Relaxed structures from a DFT study of P at the coincidence interface of Rh(111) with β-Si3N4(0001)

They can include metastable forms and reference structures, such as a clean host or a free molecule. Learned potentials proposed many of the starting structures, and made any amorphous part.

A periodic cell (N96PRh124Si72), relaxed in r2SCAN with the first 67 atoms held:
293
Lattice="13.4368 0 0 -6.7184 11.6366 0 0 0 22.7301" pbc="T T T"
Rh 10.272 2.327 1.402
Rh 6.217 4.758 1.366
Rh -0.51 6.887 1.366
Rh 3.595 9.337 1.402
Rh -5.709 11.634 1.366
Rh -0.433 11.614 1.402
Rh -0.466 2.345 1.535
Rh 4.921 2.306 1.535
Rh 8.904 4.659 1.485
Rh 2.261 6.991 1.535
Rh -1.768 9.264 1.485
Rh 6.298 9.356 1.485
Rh 11.728 0.051 1.618
Rh 7.529 2.377 1.618
Rh 0.896 9.215 1.618
Rh 3.647 0.031 1.661
Rh 8.957 0.002 1.681
Rh 2.267 2.318 1.717
Rh -1.8 4.586 1.661
Rh 0.871 4.637 1.717
Rh 3.578 4.687 1.717
Rh -3.114 6.835 1.651
Rh 4.869 7.025 1.661
Rh 7.474 7.039 1.651
Rh -4.362 9.404 1.651
N 11.208 1.064 20.898
N 2.041 1.397 20.892
N 6.912 1.42 20.898
N 4.489 4.951 20.892
N 0.186 5.294 20.892
N 8.804 5.269 20.897
N -2.246 8.872 20.897
N 6.876 9.138 20.897
N 2.033 9.158 20.898
Si 5.164 1.6 20.961
Si -1.199 2.488 20.961
Si 9.484 3.67 20.998
Si -1.53 5.523 21.014
Si 5.545 6.323 21.014
Si 2.751 7.554 20.961
Si 5.152 9.348 20.998
Si -1.201 10.26 20.998
Si -4.018 11.432 21.014
N -2.229 3.908 21.07
N 4.496 7.736 21.07
N -2.269 11.634 21.07
N 2.239 3.881 22.198
N 8.957 0.002 22.286
Si 10.708 0.246 22.33
Si 7.87 1.396 22.33
Si 1.521 2.25 22.301
N -0.155 2.424 22.279
N 4.697 2.535 22.279
Si 4.01 4.075 22.301
Si 1.185 5.318 22.301
N 2.175 6.682 22.279
N -4.48 7.76 22.282
Si 1.574 10 22.33
N 9.006 2.753 22.417
Si 8.342 6.039 22.371
N 6.59 6.101 22.415
N -1.86 6.539 22.415
Si -2.683 8.087 22.371
Si 7.775 9.152 22.371
N 4.597 10.22 22.417
N -0.169 10.305 22.417
N -4.733 10.638 22.415
Rh 6.285 1.534 3.691
Rh 11.616 1.554 3.688
Rh 8.928 6.186 3.748
Rh -3.104 8.524 3.746
Rh 2.25 8.56 3.691
Rh 7.605 8.573 3.746
Rh 0.88 1.539 3.764
Rh 3.627 1.557 3.822
Rh 8.955 1.565 3.797
Rh -0.47 3.84 3.826
Rh 4.945 3.878 3.767
Rh 7.602 3.885 3.809
Rh 10.298 3.858 3.804
Rh -1.78 6.197 3.787
Rh 0.886 6.226 3.762
Rh 3.556 6.248 3.824
Rh 6.252 6.202 3.789
Rh -0.447 8.526 3.811
Rh 4.905 8.551 3.798
Rh -4.478 10.881 3.789
Rh -1.772 10.873 3.804
Rh 0.883 10.857 3.797
Rh 3.592 10.86 3.802
Rh 6.278 10.87 3.811
Rh 2.238 3.879 3.882
Rh 2.219 0.778 5.93
Rh 4.936 5.419 5.931
Rh -0.444 5.451 5.93
Rh 8.954 7.762 5.877
Rh 4.946 0.798 5.99
Rh 7.618 0.794 5.955
Rh 10.307 0.767 5.956
Rh 12.974 0.78 5.979
Rh 0.872 3.11 6.025
Rh 3.588 3.086 6.026
Rh 6.275 3.095 5.984
Rh 8.968 3.116 5.995
Rh 11.647 3.078 5.996
Rh 2.25 5.449 6.022
Rh 7.61 5.429 5.964
Rh 10.292 5.437 5.959
Rh -1.791 7.762 5.963
Rh 0.898 7.771 5.982
Rh 3.556 7.771 5.991
Rh 6.273 7.765 5.957
Rh -5.827 10.09 5.967
Rh -3.139 10.082 5.959
Rh -0.465 10.093 5.994
Rh 2.219 10.085 5.957
Rh 4.926 10.072 5.995
Rh 0.87 0.004 8.133
Rh 3.539 0.032 8.088
Rh 8.956 0.005 8.132
Rh 6.279 4.636 8.136
Rh -1.748 4.68 8.092
Rh 4.92 6.936 8.09
Rh -3.178 7.011 8.127
Rh -0.442 7.005 8.134
Rh 7.652 7.005 8.124
Rh -4.486 9.267 8.129
Rh 6.269 0.051 8.159
Rh 2.228 2.315 8.187
Rh 10.34 2.307 8.162
Rh 7.652 2.379 8.194
Rh 0.885 4.673 8.18
Rh 3.594 4.658 8.18
Rh 9.003 4.675 8.182
Rh -1.835 9.344 8.18
Rh 0.827 9.321 8.193
Rh 3.538 9.286 8.159
Rh 6.259 9.262 8.181
Rh 4.947 11.58 8.191
Rh -0.434 2.317 8.292
Rh 4.927 2.348 8.292
Rh 2.217 6.978 8.287
P 2.24 3.88 10.031
Rh 6.346 6.201 10.179
Rh -1.828 6.282 10.181
Rh -4.524 10.806 10.178
Rh 9.015 1.564 10.328
Rh 10.55 3.837 10.285
Rh 4.766 8.348 10.286
Rh 3.557 10.808 10.329
Rh 0.86 10.913 10.327
Rh -1.877 11.095 10.285
Rh 11.619 1.389 10.37
Rh 6.422 1.619 10.373
Rh 2.106 8.629 10.369
Rh 7.72 3.909 10.469
Rh 8.999 6.222 10.466
Rh 7.595 8.491 10.47
Rh -3.169 8.568 10.471
Rh -0.526 8.623 10.454
Rh 6.235 10.754 10.456
Rh 0.844 1.367 10.566
Rh 3.406 1.918 10.591
Rh -0.04 3.846 10.59
Rh 5.105 3.934 10.559
Rh 3.349 5.877 10.59
Rh 0.753 6.34 10.561
N 2.08 1.382 12.28
Si 9.347 3.682 12.317
N 4.476 4.991 12.278
N 0.156 5.263 12.278
N 8.664 5.27 12.282
Si -1.573 5.554 12.308
Si 5.594 6.342 12.308
N -2.19 8.751 12.288
N 6.95 9.248 12.286
Si 5.235 9.46 12.317
Si -1.148 10.129 12.317
Si -4.025 11.376 12.31
N 11.246 1.214 12.394
N 6.761 1.376 12.395
Si 5.071 1.6 12.359
Si -1.149 2.564 12.357
N 11.118 3.936 12.367
Si 2.795 7.473 12.358
N 4.567 7.799 12.366
N 2.145 9.05 12.393
N -2.25 11.538 12.368
N 8.957 0 13.606
N 2.238 3.879 13.626
Si 10.699 0.24 13.672
Si 7.879 1.39 13.673
Si 1.56 2.285 13.694
N 8.89 2.828 13.746
Si 3.957 4.09 13.692
Si 1.196 5.263 13.692
Si 8.236 6.161 13.703
N 8.955 7.755 13.659
Si -2.742 7.931 13.706
Si 7.936 9.176 13.706
Si 1.573 10.008 13.671
N -0.178 10.162 13.745
N 4.723 10.282 13.746
N -0.168 2.503 13.784
N 4.632 2.484 13.783
N 6.513 6.335 13.773
N -2.028 6.354 13.774
N 2.249 6.651 13.783
N -4.491 10.583 13.775
N 4.488 -0.001 15.151
N 11.198 1.039 15.166
N 2.011 1.415 15.157
N 6.936 1.423 15.166
Si 5.193 1.613 15.187
Si -1.203 2.453 15.187
Si 9.435 3.686 15.172
N 11.19 3.871 15.152
N 4.485 4.914 15.156
N 0.218 5.308 15.156
N 8.723 5.296 15.158
Si -1.532 5.479 15.191
Si 5.508 6.344 15.191
Si 2.723 7.572 15.187
N 4.473 7.768 15.151
N -2.233 8.787 15.159
N 2.016 9.177 15.165
N 6.941 9.189 15.159
Si 5.191 9.381 15.172
Si -1.193 10.208 15.172
Si -3.981 11.451 15.192
N 8.957 0.001 16.59
Si 10.703 0.192 16.597
Si 7.918 1.418 16.597
Si 1.529 2.269 16.599
N -0.223 2.442 16.624
N 4.713 2.467 16.624
N 8.941 2.852 16.623
N 2.238 3.88 16.589
Si 3.988 4.071 16.599
Si 1.198 5.299 16.599
Si 8.247 6.149 16.603
N -2.008 6.343 16.631
N 6.494 6.325 16.631
N 2.224 6.73 16.623
N -4.48 7.758 16.6
Si -2.732 7.949 16.605
Si 7.917 9.177 16.605
Si 1.53 10.03 16.597
N -0.223 10.198 16.622
N 4.715 10.226 16.622
N -4.491 10.607 16.632
N 11.21 1.027 18.045
N 2 1.408 18.043
N 6.942 1.44 18.045
N 4.498 4.909 18.042
N 0.217 5.323 18.043
N 8.721 5.29 18.047
N -2.225 8.789 18.048
N 2 9.174 18.044
N 6.936 9.197 18.048
N 4.476 -0.001 18.086
Si 5.188 1.609 18.063
Si -1.203 2.461 18.063
Si 9.449 3.688 18.072
N -2.241 3.882 18.086
Si -1.535 5.494 18.085
Si 5.523 6.341 18.085
Si 2.73 7.57 18.063
N 4.48 7.758 18.086
Si 5.185 9.368 18.072
Si -1.201 10.221 18.072
Si -3.992 11.441 18.085
N 8.957 0.002 19.509
Si 10.706 0.184 19.48
Si 7.925 1.425 19.48
Si 1.523 2.269 19.477
N -0.227 2.453 19.495
N 4.708 2.459 19.495
N 8.961 2.845 19.523
N 2.238 3.881 19.492
Si 3.992 4.066 19.477
Si 1.2 5.306 19.477
Si 8.258 6.146 19.491
N 6.508 6.319 19.532
N -2.009 6.359 19.532
N 2.234 6.729 19.495
N -4.48 7.759 19.511
Si -2.733 7.961 19.492
Si 7.909 9.171 19.492
Si 1.522 10.032 19.48
N -0.226 10.22 19.523
N 4.698 10.213 19.523
N -4.503 10.6 19.533

A periodic cell (N96PRh125Si72), relaxed in r2SCAN with the first 67 atoms held:
294
Lattice="13.4368 0 0 -6.7184 11.6366 0 0 0 22.7301" pbc="T T T"
Rh 10.272 2.327 1.402
Rh 6.217 4.758 1.366
Rh -0.51 6.887 1.366
Rh 3.595 9.337 1.402
Rh -5.709 11.634 1.366
Rh -0.433 11.614 1.402
Rh -0.466 2.345 1.535
Rh 4.921 2.306 1.535
Rh 8.904 4.659 1.485
Rh 2.261 6.991 1.535
Rh -1.768 9.264 1.485
Rh 6.298 9.356 1.485
Rh 11.728 0.051 1.618
Rh 7.529 2.377 1.618
Rh 0.896 9.215 1.618
Rh 3.647 0.031 1.661
Rh 8.957 0.002 1.681
Rh 2.267 2.318 1.717
Rh -1.8 4.586 1.661
Rh 0.871 4.637 1.717
Rh 3.578 4.687 1.717
Rh -3.114 6.835 1.651
Rh 4.869 7.025 1.661
Rh 7.474 7.039 1.651
Rh -4.362 9.404 1.651
N 11.208 1.064 20.898
N 2.041 1.397 20.892
N 6.912 1.42 20.898
N 4.489 4.951 20.892
N 0.186 5.294 20.892
N 8.804 5.269 20.897
N -2.246 8.872 20.897
N 6.876 9.138 20.897
N 2.033 9.158 20.898
Si 5.164 1.6 20.961
Si -1.199 2.488 20.961
Si 9.484 3.67 20.998
Si -1.53 5.523 21.014
Si 5.545 6.323 21.014
Si 2.751 7.554 20.961
Si 5.152 9.348 20.998
Si -1.201 10.26 20.998
Si -4.018 11.432 21.014
N -2.229 3.908 21.07
N 4.496 7.736 21.07
N -2.269 11.634 21.07
N 2.239 3.881 22.198
N 8.957 0.002 22.286
Si 10.708 0.246 22.33
Si 7.87 1.396 22.33
Si 1.521 2.25 22.301
N -0.155 2.424 22.279
N 4.697 2.535 22.279
Si 4.01 4.075 22.301
Si 1.185 5.318 22.301
N 2.175 6.682 22.279
N -4.48 7.76 22.282
Si 1.574 10 22.33
N 9.006 2.753 22.417
Si 8.342 6.039 22.371
N 6.59 6.101 22.415
N -1.86 6.539 22.415
Si -2.683 8.087 22.371
Si 7.775 9.152 22.371
N 4.597 10.22 22.417
N -0.169 10.305 22.417
N -4.733 10.638 22.415
Rh 6.285 1.542 3.686
Rh 11.619 1.556 3.685
Rh 0.883 6.224 3.735
Rh 8.927 6.192 3.749
Rh -3.101 8.522 3.748
Rh 2.26 8.565 3.676
Rh 0.886 1.539 3.756
Rh 3.627 1.566 3.807
Rh 8.957 1.575 3.789
Rh -0.466 3.845 3.822
Rh 4.955 3.889 3.761
Rh 7.607 3.895 3.806
Rh 10.299 3.867 3.798
Rh -1.783 6.197 3.789
Rh 6.257 6.208 3.792
Rh 3.564 6.252 3.822
Rh -0.457 8.523 3.786
Rh 4.917 8.556 3.792
Rh 7.614 8.575 3.75
Rh -4.468 10.88 3.796
Rh -1.773 10.872 3.782
Rh 0.888 10.867 3.784
Rh 3.598 10.866 3.793
Rh 6.292 10.87 3.798
Rh 2.246 3.887 3.87
Rh 2.229 0.802 5.946
Rh 4.931 0.798 5.928
Rh 7.625 0.804 5.945
Rh 10.328 0.787 5.936
Rh -0.42 5.442 5.943
Rh 0.905 7.737 5.893
Rh -4.473 7.768 5.882
Rh -0.461 10.095 5.945
Rh 2.237 10.098 5.916
Rh -0.448 0.799 5.957
Rh -1.781 3.094 5.978
Rh 0.884 3.118 6.005
Rh 3.599 3.098 6.011
Rh 6.279 3.099 5.987
Rh 8.973 3.129 5.984
Rh -3.133 5.446 5.961
Rh 4.93 5.423 5.95
Rh 7.608 5.439 5.964
Rh 2.263 5.458 6.013
Rh -1.771 7.763 5.972
Rh 3.57 7.788 5.984
Rh 6.28 7.775 5.958
Rh -5.814 10.103 5.969
Rh -3.122 10.091 5.964
Rh 4.944 10.09 5.974
Rh 0.948 9.262 8.024
Rh 0.882 0.03 8.119
Rh 3.555 0.046 8.089
Rh 8.978 0.038 8.136
Rh 6.273 0.114 8.101
Rh 10.35 2.333 8.133
Rh -1.736 4.685 8.089
Rh 6.287 4.653 8.141
Rh -3.161 7.021 8.135
Rh -0.405 7.001 8.134
Rh 4.926 6.966 8.095
Rh 7.659 7.023 8.126
Rh -4.464 9.278 8.136
Rh 3.585 9.331 8.146
Rh 2.239 2.34 8.163
Rh 7.673 2.406 8.198
Rh 0.916 4.682 8.167
Rh 3.601 4.659 8.155
Rh 9.003 4.697 8.171
Rh -1.812 9.329 8.174
Rh 6.277 9.289 8.175
Rh 4.955 11.619 8.151
Rh -0.412 2.346 8.26
Rh 4.932 2.363 8.27
Rh 2.245 6.981 8.273
P 0.294 10.436 9.742
Rh 6.326 6.24 10.182
Rh -1.804 6.271 10.184
Rh -4.535 10.808 10.181
Rh 9.068 1.683 10.312
Rh 2.248 3.891 10.295
Rh 10.504 3.884 10.285
Rh 4.778 8.444 10.296
Rh 3.613 10.889 10.289
Rh -1.864 11.035 10.34
Rh 11.683 1.45 10.35
Rh 6.415 1.704 10.404
Rh 9 6.236 10.447
Rh 2.07 8.758 10.386
Rh 6.269 10.814 10.399
Rh 0.956 1.487 10.504
Rh 3.573 1.724 10.503
Rh -0.277 3.849 10.525
Rh 4.989 3.963 10.501
Rh 7.696 3.99 10.5
Rh 3.49 6.111 10.49
Rh 0.837 6.243 10.548
Rh 7.588 8.522 10.485
Rh -3.199 8.562 10.465
Rh -0.588 8.545 10.708
Rh 1.231 11.284 11.451
N 2.073 1.353 12.29
Si 9.311 3.656 12.316
N 4.494 4.984 12.276
N 8.61 5.243 12.265
N 0.147 5.256 12.288
Si -1.578 5.547 12.316
Si 5.575 6.354 12.31
Si 2.774 7.476 12.346
N -2.198 8.697 12.312
N 6.96 9.211 12.323
Si 5.264 9.466 12.323
Si -4.057 11.352 12.322
N 6.812 1.22 12.415
N 11.223 1.206 12.391
Si 5.076 1.507 12.351
Si -1.196 2.573 12.367
N 11.071 3.941 12.387
N 4.551 7.819 12.374
Si -1.178 10.086 12.441
N -2.267 11.473 12.424
N 2.073 9.019 12.464
N 2.247 3.854 13.594
N 2.223 11.607 13.628
Si 10.717 0.226 13.672
Si 1.551 2.262 13.679
Si 3.976 4.069 13.668
Si 1.195 5.243 13.687
Si 8.214 6.138 13.699
N 8.951 7.723 13.679
Si -2.755 7.893 13.741
Si 7.935 9.145 13.731
Si 7.883 1.396 13.752
N -0.181 2.499 13.773
N 4.687 2.458 13.752
N 8.865 2.824 13.768
N -2.033 6.33 13.794
N 6.5 6.335 13.776
N 2.255 6.629 13.779
Si 1.541 9.949 13.763
N 4.728 10.274 13.752
N -4.498 10.555 13.795
N -0.204 10.119 13.854
N 4.486 4.888 15.147
N 11.189 1.028 15.168
N 2.003 1.405 15.153
N 6.927 1.409 15.205
Si 5.182 1.597 15.196
Si -1.206 2.441 15.187
Si 9.431 3.682 15.188
N 11.184 3.855 15.162
N 0.221 5.289 15.16
N 8.71 5.281 15.16
Si -1.529 5.46 15.204
Si 5.502 6.326 15.191
Si 2.727 7.538 15.194
N 4.47 7.751 15.157
N -2.259 8.77 15.189
N 2.016 9.142 15.224
N 6.935 9.169 15.178
Si 5.188 9.363 15.179
Si -1.226 10.188 15.247
Si -3.998 11.437 15.202
N -2.246 11.624 15.184
Si 10.701 0.178 16.602
Si 7.917 1.408 16.629
Si 1.525 2.257 16.596
N -0.227 2.429 16.621
N 4.705 2.457 16.625
N 8.938 2.84 16.635
N 2.235 3.866 16.582
Si 3.983 4.061 16.596
Si 1.195 5.283 16.604
Si 8.237 6.136 16.606
N -2.011 6.328 16.641
N 6.486 6.309 16.631
N 2.228 6.706 16.633
N 8.945 7.743 16.618
Si -2.747 7.928 16.629
Si 7.91 9.164 16.619
Si 1.523 10.014 16.635
N 4.71 10.214 16.626
N -4.502 10.597 16.643
N 2.232 11.624 16.593
N -0.23 10.186 16.667
N 11.207 1.019 18.044
N 1.996 1.402 18.042
N 4.494 4.901 18.039
N 0.215 5.312 18.047
N 8.717 5.281 18.05
N 6.935 1.434 18.061
Si 5.18 1.602 18.07
Si -1.205 2.452 18.064
Si 9.449 3.683 18.08
N 11.194 3.873 18.09
Si -1.536 5.484 18.093
Si 5.519 6.331 18.085
Si 2.731 7.556 18.07
N 4.478 7.75 18.087
N -2.234 8.781 18.062
N 2 9.161 18.067
N 6.93 9.188 18.058
Si 5.181 9.359 18.078
Si -1.212 10.212 18.102
Si -3.999 11.435 18.092
N -2.249 11.628 18.099
N 8.956 -0.001 19.508
Si 10.705 0.181 19.484
Si 7.925 1.422 19.49
Si 1.522 2.266 19.477
N -0.228 2.448 19.493
N 4.704 2.458 19.496
N 8.961 2.84 19.527
N 2.237 3.876 19.488
Si 3.989 4.065 19.479
Si 1.2 5.3 19.48
Si 8.254 6.141 19.493
N 6.505 6.314 19.53
N -2.012 6.353 19.535
N 2.235 6.721 19.5
N 8.953 7.754 19.518
Si -2.739 7.953 19.503
Si 7.907 9.167 19.498
Si 1.522 10.03 19.491
N -0.225 10.217 19.535
N 4.695 10.21 19.524
N -4.506 10.595 19.537

A periodic cell (N96PRh124Si72), relaxed in r2SCAN with the first 67 atoms held:
293
Lattice="13.4368 0 0 -6.7184 11.6366 0 0 0 22.7301" pbc="T T T"
Rh 10.272 2.327 1.402
Rh 6.217 4.758 1.366
Rh -0.51 6.887 1.366
Rh 3.595 9.337 1.402
Rh -5.709 11.634 1.366
Rh -0.433 11.614 1.402
Rh -0.466 2.345 1.535
Rh 4.921 2.306 1.535
Rh 8.904 4.659 1.485
Rh 2.261 6.991 1.535
Rh -1.768 9.264 1.485
Rh 6.298 9.356 1.485
Rh 11.728 0.051 1.618
Rh 7.529 2.377 1.618
Rh 0.896 9.215 1.618
Rh 3.647 0.031 1.661
Rh 8.957 0.002 1.681
Rh 2.267 2.318 1.717
Rh -1.8 4.586 1.661
Rh 0.871 4.637 1.717
Rh 3.578 4.687 1.717
Rh -3.114 6.835 1.651
Rh 4.869 7.025 1.661
Rh 7.474 7.039 1.651
Rh -4.362 9.404 1.651
N 11.208 1.064 20.898
N 2.041 1.397 20.892
N 6.912 1.42 20.898
N 4.489 4.951 20.892
N 0.186 5.294 20.892
N 8.804 5.269 20.897
N -2.246 8.872 20.897
N 6.876 9.138 20.897
N 2.033 9.158 20.898
Si 5.164 1.6 20.961
Si -1.199 2.488 20.961
Si 9.484 3.67 20.998
Si -1.53 5.523 21.014
Si 5.545 6.323 21.014
Si 2.751 7.554 20.961
Si 5.152 9.348 20.998
Si -1.201 10.26 20.998
Si -4.018 11.432 21.014
N -2.229 3.908 21.07
N 4.496 7.736 21.07
N -2.269 11.634 21.07
N 2.239 3.881 22.198
N 8.957 0.002 22.286
Si 10.708 0.246 22.33
Si 7.87 1.396 22.33
Si 1.521 2.25 22.301
N -0.155 2.424 22.279
N 4.697 2.535 22.279
Si 4.01 4.075 22.301
Si 1.185 5.318 22.301
N 2.175 6.682 22.279
N -4.48 7.76 22.282
Si 1.574 10 22.33
N 9.006 2.753 22.417
Si 8.342 6.039 22.371
N 6.59 6.101 22.415
N -1.86 6.539 22.415
Si -2.683 8.087 22.371
Si 7.775 9.152 22.371
N 4.597 10.22 22.417
N -0.169 10.305 22.417
N -4.733 10.638 22.415
Rh 6.293 1.522 3.689
Rh 11.621 1.544 3.692
Rh -3.103 8.508 3.746
Rh 2.254 8.554 3.691
Rh 7.612 8.567 3.749
Rh 0.879 1.526 3.755
Rh 3.636 1.545 3.814
Rh 8.962 1.555 3.797
Rh -0.478 3.838 3.811
Rh 4.964 3.878 3.751
Rh 7.617 3.883 3.8
Rh 10.303 3.851 3.802
Rh -1.779 6.192 3.793
Rh 0.89 6.221 3.765
Rh 3.565 6.246 3.823
Rh 6.26 6.202 3.792
Rh 8.931 6.178 3.75
Rh -0.445 8.513 3.806
Rh 4.914 8.545 3.799
Rh 0.89 10.846 3.797
Rh -4.476 10.875 3.787
Rh -1.768 10.858 3.797
Rh 3.598 10.85 3.802
Rh 6.284 10.859 3.811
Rh 2.25 3.874 3.864
Rh 2.225 0.785 5.933
Rh 6.303 3.08 5.95
Rh -0.429 5.434 5.949
Rh 4.931 5.401 5.945
Rh 8.957 7.738 5.883
Rh -3.13 10.054 5.934
Rh 4.965 0.774 5.972
Rh 7.635 0.78 5.952
Rh 10.321 0.754 5.957
Rh 12.988 0.766 5.987
Rh 0.868 3.109 5.967
Rh 3.612 3.08 5.977
Rh 8.985 3.102 5.992
Rh 11.656 3.066 5.993
Rh 2.251 5.44 5.992
Rh 7.617 5.417 5.959
Rh 10.303 5.42 5.964
Rh -1.782 7.745 5.97
Rh 0.908 7.761 5.981
Rh 3.571 7.765 5.991
Rh 6.28 7.751 5.968
Rh -5.813 10.082 5.969
Rh -0.455 10.075 5.987
Rh 2.231 10.072 5.961
Rh 4.937 10.066 5.999
Rh 6.315 0.01 8.147
Rh 2.238 2.324 8.113
Rh 3.598 4.65 8.142
Rh 6.286 4.611 8.117
Rh -1.742 4.656 8.101
Rh 0.902 4.653 8.146
Rh 4.93 6.919 8.1
Rh -3.171 6.988 8.136
Rh -0.419 6.987 8.146
Rh 7.651 6.978 8.14
Rh -4.469 9.239 8.116
Rh -3.177 11.616 8.055
Rh 2.258 11.622 8.149
Rh 4.996 2.339 8.221
Rh 10.367 2.296 8.159
Rh 7.692 2.369 8.192
Rh 9.004 4.654 8.188
Rh -1.82 9.329 8.182
Rh 0.845 9.296 8.189
Rh 3.553 9.271 8.164
Rh 6.275 9.255 8.184
Rh -5.842 11.613 8.154
Rh 4.958 11.565 8.215
Rh -0.411 2.31 8.26
Rh 2.239 6.944 8.273
P 3.523 1.738 9.905
Rh 6.304 6.132 10.19
Rh -1.816 6.26 10.179
Rh -4.521 10.727 10.206
Rh 9.095 1.535 10.347
Rh 10.511 3.832 10.305
Rh 2.245 3.862 10.276
Rh 4.81 8.365 10.293
Rh 0.849 10.846 10.335
Rh 3.597 10.778 10.349
Rh -1.92 11.252 10.277
Rh 11.698 1.387 10.373
Rh 6.565 1.559 10.368
Rh 8.991 6.193 10.446
Rh 2.114 8.571 10.361
Rh 1.192 1.461 10.497
Rh -0.256 3.753 10.542
Rh 7.694 3.893 10.492
Rh 3.533 6.01 10.543
Rh 0.814 6.184 10.5
Rh -3.155 8.538 10.461
Rh 7.589 8.46 10.46
Rh -0.538 8.584 10.459
Rh 6.307 10.762 10.499
Rh 4.842 3.528 10.715
N 4.448 0.063 12.323
Si 9.304 3.695 12.337
N 4.466 4.963 12.305
N 0.136 5.254 12.273
N 8.606 5.272 12.275
Si -1.582 5.568 12.313
Si 5.578 6.314 12.321
N -2.18 8.825 12.273
N 6.949 9.314 12.268
Si 5.225 9.48 12.325
Si -1.17 10.239 12.289
Si -4.052 11.433 12.344
N 11.228 1.221 12.39
N 1.879 1.295 12.417
N 6.79 1.424 12.408
Si 5.127 1.747 12.383
Si -1.216 2.605 12.402
N 11.062 3.968 12.393
Si 2.811 7.486 12.358
N 4.583 7.807 12.379
N 2.142 9.06 12.383
N 8.952 0.008 13.613
N 2.203 3.869 13.626
N 8.949 7.771 13.632
Si 10.693 0.253 13.681
Si 7.882 1.398 13.7
Si 1.488 2.27 13.73
Si 3.919 4.108 13.723
Si 1.173 5.264 13.683
Si 8.218 6.179 13.701
Si -2.742 7.972 13.688
Si 7.939 9.201 13.696
Si 1.554 10.021 13.659
N -0.199 10.215 13.726
N 4.624 2.52 13.834
N -0.227 2.562 13.814
N 8.88 2.84 13.77
N 6.498 6.348 13.786
N -2.034 6.387 13.767
N 2.241 6.653 13.767
N 4.716 10.298 13.754
N -4.436 10.56 13.794
N 4.479 0.017 15.163
N 11.181 1.058 15.177
N 1.978 1.416 15.189
N 6.926 1.431 15.182
Si 5.182 1.625 15.211
Si -1.235 2.484 15.214
Si 9.418 3.708 15.187
N 11.165 3.903 15.174
N 4.455 4.941 15.18
N 0.204 5.33 15.155
N 8.709 5.316 15.157
Si -1.545 5.507 15.19
Si 5.491 6.359 15.202
Si 2.707 7.58 15.178
N 4.458 7.784 15.153
N -2.233 8.803 15.155
N 1.99 9.182 15.154
N 6.938 9.206 15.151
Si 5.186 9.393 15.175
Si -1.202 10.229 15.167
Si -3.988 11.462 15.205
N 8.948 0.007 16.595
Si 10.693 0.2 16.604
Si 7.91 1.425 16.608
Si 1.512 2.277 16.618
N -0.24 2.461 16.64
N 4.705 2.481 16.644
N 8.928 2.863 16.632
N 2.223 3.888 16.597
Si 3.973 4.083 16.614
Si 1.185 5.31 16.596
Si 8.238 6.164 16.604
N 6.484 6.338 16.636
N -2.015 6.36 16.635
N 2.213 6.739 16.618
N -4.487 7.771 16.595
Si -2.738 7.965 16.6
Si 7.912 9.188 16.602
Si 1.519 10.037 16.592
N -0.232 10.21 16.619
N 4.71 10.236 16.625
N -4.494 10.613 16.642
N 0.209 5.332 18.043
N 8.715 5.301 18.046
N -2.231 8.798 18.048
N 1.993 9.179 18.04
N 6.931 9.202 18.047
N 4.471 0.007 18.093
N 11.202 1.034 18.052
N 1.99 1.412 18.054
N 6.936 1.443 18.054
Si 5.182 1.616 18.073
Si -1.214 2.471 18.075
Si 9.441 3.698 18.077
N 11.186 3.893 18.095
N 4.49 4.919 18.054
Si -1.542 5.504 18.085
Si 5.516 6.348 18.09
Si 2.724 7.576 18.059
N 4.473 7.765 18.087
Si 5.18 9.373 18.073
Si -1.206 10.228 18.071
Si -3.997 11.448 18.091
N 8.954 0.003 19.512
Si 10.702 0.185 19.483
Si 7.923 1.427 19.483
Si 1.519 2.273 19.484
N -0.23 2.458 19.5
N 4.703 2.464 19.503
N 8.957 2.848 19.526
N 2.234 3.884 19.496
Si 3.987 4.069 19.482
Si 1.197 5.311 19.475
Si 8.255 6.15 19.493
N 6.506 6.324 19.534
N -2.012 6.364 19.535
N 2.231 6.733 19.493
N -4.482 7.763 19.512
Si -2.735 7.965 19.491
Si 7.906 9.175 19.49
Si 1.519 10.034 19.479
N -0.228 10.222 19.522
N 4.696 10.215 19.525
N -4.506 10.601 19.536
